Relaxed structures from a DFT study of Al vacancy in Al6Re (Cmcm)

They can include metastable forms and reference structures, such as a clean host or a free molecule. Learned potentials proposed many of the starting structures, and made any amorphous part.

A periodic cell (Al95Re16), relaxed in r2SCAN:
111
Lattice="0 13.1459 0 -7.59 6.573 -8.9986 -7.59 -6.573 8.9986" pbc="T T T"
Al -7.59 12.286 -8.085
Al -7.589 18.864 -8.08
Al -8.963 14.524 -6.756
Al -6.216 14.524 -6.756
Re -7.589 16.721 -6.751
Al -8.959 7.947 -6.749
Al -6.22 7.947 -6.749
Re -7.589 10.155 -6.738
Al -7.589 5.705 -5.397
Al -7.589 12.31 -5.398
Al -10.061 6.579 -4.497
Al -5.118 6.579 -4.497
Al -8.918 9.856 -4.491
Al -6.261 9.856 -4.491
Al -10.056 13.167 -4.491
Al -5.123 13.167 -4.491
Al -8.913 16.406 -4.495
Al -6.266 16.406 -4.495
Al -11.374 4.14 -3.581
Al -3.805 4.14 -3.581
Al -7.589 7.431 -3.562
Al -11.38 10.725 -3.599
Al -3.799 10.725 -3.598
Al -7.59 13.968 -3.473
Al -12.755 1.925 -2.268
Al -2.424 1.925 -2.268
Al -8.955 5.203 -2.263
Al -6.224 5.202 -2.263
Al -12.76 8.483 -2.262
Al -2.419 8.483 -2.262
Re -11.401 12.86 -2.256
Re -3.779 12.86 -2.255
Al -9.993 1.898 -2.214
Al -5.186 1.898 -2.214
Re -7.59 2.996 -2.24
Re -11.381 6.287 -2.246
Re -3.798 6.287 -2.247
Al -10.008 8.501 -2.206
Al -5.171 8.501 -2.205
Re -7.59 9.587 -2.243
Al -8.959 11.798 -2.244
Al -6.22 11.798 -2.245
Al -11.39 4.148 -0.91
Al -3.788 4.148 -0.91
Al -7.59 7.474 -0.875
Al -11.394 10.722 -0.919
Al -3.785 10.722 -0.919
Al -7.589 0.81 -0.668
Al -12.704 0.006 -0.004
Al -2.475 0.006 -0.004
Al -13.853 3.285 0.004
Al -8.915 3.285 -0.009
Al -6.264 3.285 -0.009
Al -1.326 3.285 0.004
Al -12.714 6.577 0
Al -10.057 6.553 0.003
Al -5.122 6.552 0.003
Al -2.465 6.577 0
Al -13.854 9.853 -0.003
Al -1.325 9.853 -0.002
Al -8.89 9.975 0.021
Al -6.289 9.976 0.021
Al -10.03 13.137 0.006
Al -5.149 13.136 0.006
Al -11.395 2.424 0.907
Al -3.784 2.424 0.907
Al -7.589 5.718 0.918
Al -11.368 8.998 0.9
Al -3.812 8.998 0.899
Re -11.39 0.288 2.247
Re -3.789 0.288 2.247
Al -8.958 1.368 2.186
Al -6.221 1.368 2.186
Re -7.589 3.583 2.243
Re -11.385 6.862 2.25
Re -3.793 6.862 2.249
Al -8.959 7.95 2.25
Al -6.22 7.951 2.249
Al -9.951 11.27 2.199
Al -5.228 11.27 2.199
Al -12.759 4.66 2.256
Al -10.016 4.654 2.253
Al -5.163 4.654 2.253
Al -2.42 4.66 2.256
Re -7.589 10.119 2.265
Al -12.739 11.219 2.256
Al -2.439 11.219 2.256
Al -7.589 -0.75 3.305
Al -11.371 2.422 3.583
Al -3.808 2.422 3.583
Al -7.59 5.704 3.596
Al -11.366 9.016 3.573
Al -3.813 9.016 3.573
Al -8.906 -3.242 4.492
Al -6.273 -3.242 4.492
Al -10.045 0.007 4.487
Al -5.134 0.006 4.487
Al -8.915 3.266 4.49
Al -6.264 3.265 4.49
Al -10.056 6.57 4.496
Al -5.123 6.57 4.495
Al -7.59 0.809 5.38
Al -7.589 7.447 5.397
Re -7.59 -3.571 6.749
Re -7.59 2.985 6.742
Al -8.956 5.195 6.742
Al -6.224 5.195 6.742
Al -8.964 -1.372 6.762
Al -6.215 -1.372 6.762
Al -7.59 -5.716 8.08
Al -7.589 0.851 8.072

A periodic cell (Al95Re16), relaxed in r2SCAN:
111
Lattice="0 13.1459 0 -7.59 6.573 -8.9986 -7.59 -6.573 8.9986" pbc="T T T"
Al -7.595 12.305 -8.077
Al -7.595 18.883 -8.072
Al -8.964 7.966 -6.741
Al -6.225 7.966 -6.741
Re -7.595 10.174 -6.731
Al -8.969 14.543 -6.749
Al -6.221 14.543 -6.749
Re -7.595 16.74 -6.744
Al -7.595 5.725 -5.389
Al -7.595 12.329 -5.39
Al -8.918 3.28 -4.487
Al -6.271 3.28 -4.487
Al -10.066 6.598 -4.489
Al -5.123 6.598 -4.489
Al -8.923 9.875 -4.483
Al -6.266 9.875 -4.483
Al -10.061 13.185 -4.483
Al -5.128 13.186 -4.483
Al -11.379 4.159 -3.573
Al -3.811 4.159 -3.573
Al -7.595 7.45 -3.554
Al -11.385 10.744 -3.591
Al -3.804 10.744 -3.591
Al -7.595 13.987 -3.466
Al -12.761 1.944 -2.26
Al -2.429 1.944 -2.26
Al -8.96 5.222 -2.255
Al -6.23 5.221 -2.255
Al -12.765 8.502 -2.255
Al -2.424 8.502 -2.255
Al -9.998 1.917 -2.207
Al -5.191 1.917 -2.207
Re -7.595 3.015 -2.232
Re -11.386 6.307 -2.239
Re -3.804 6.306 -2.239
Al -10.013 8.52 -2.198
Al -5.176 8.52 -2.198
Re -7.595 9.606 -2.236
Al -8.964 11.818 -2.237
Al -6.225 11.818 -2.237
Re -11.406 12.879 -2.248
Re -3.784 12.879 -2.248
Al -11.396 4.167 -0.902
Al -3.794 4.167 -0.902
Al -7.595 7.492 -0.868
Al -11.399 10.741 -0.912
Al -3.79 10.741 -0.912
Al -7.595 0.829 -0.66
Al -12.709 0.025 0.004
Al -10.035 0.009 0.013
Al -5.155 0.009 0.014
Al -2.481 0.025 0.004
Al -13.858 3.304 0.011
Al -8.92 3.304 -0.001
Al -6.27 3.304 -0.001
Al -1.331 3.304 0.012
Al -12.72 6.596 0.008
Al -10.062 6.572 0.01
Al -5.128 6.571 0.01
Al -2.47 6.596 0.008
Al -13.859 9.872 0.005
Al -1.33 9.872 0.005
Al -8.895 9.995 0.029
Al -6.294 9.995 0.028
Al -11.401 2.443 0.915
Al -3.789 2.443 0.915
Al -7.595 5.738 0.926
Al -11.373 9.017 0.907
Al -3.816 9.017 0.907
Al -8.963 1.387 2.193
Al -6.226 1.387 2.193
Al -9.956 11.289 2.207
Al -5.234 11.289 2.207
Re -11.395 0.307 2.254
Re -3.794 0.307 2.254
Re -7.595 3.603 2.25
Al -12.764 4.679 2.263
Al -10.021 4.674 2.261
Al -5.168 4.673 2.261
Al -2.425 4.679 2.263
Re -11.391 6.881 2.257
Re -3.798 6.881 2.257
Al -8.964 7.97 2.257
Al -6.225 7.97 2.257
Re -7.595 10.138 2.272
Al -12.745 11.238 2.264
Al -2.445 11.238 2.264
Al -7.595 -0.73 3.313
Al -11.376 2.441 3.591
Al -3.813 2.441 3.591
Al -7.595 5.723 3.603
Al -11.371 9.035 3.58
Al -3.818 9.035 3.58
Al -8.911 -3.223 4.5
Al -6.278 -3.223 4.5
Al -10.05 0.026 4.495
Al -5.139 0.026 4.495
Al -8.92 3.284 4.498
Al -6.269 3.284 4.498
Al -10.062 6.59 4.503
Al -5.128 6.59 4.503
Al -7.595 0.828 5.387
Al -7.595 7.466 5.404
Re -7.595 3.004 6.749
Al -8.961 5.214 6.749
Al -6.229 5.214 6.749
Re -7.595 -3.552 6.756
Al -8.969 -1.353 6.769
Al -6.221 -1.353 6.769
Al -7.595 -5.696 8.088
Al -7.595 0.871 8.08
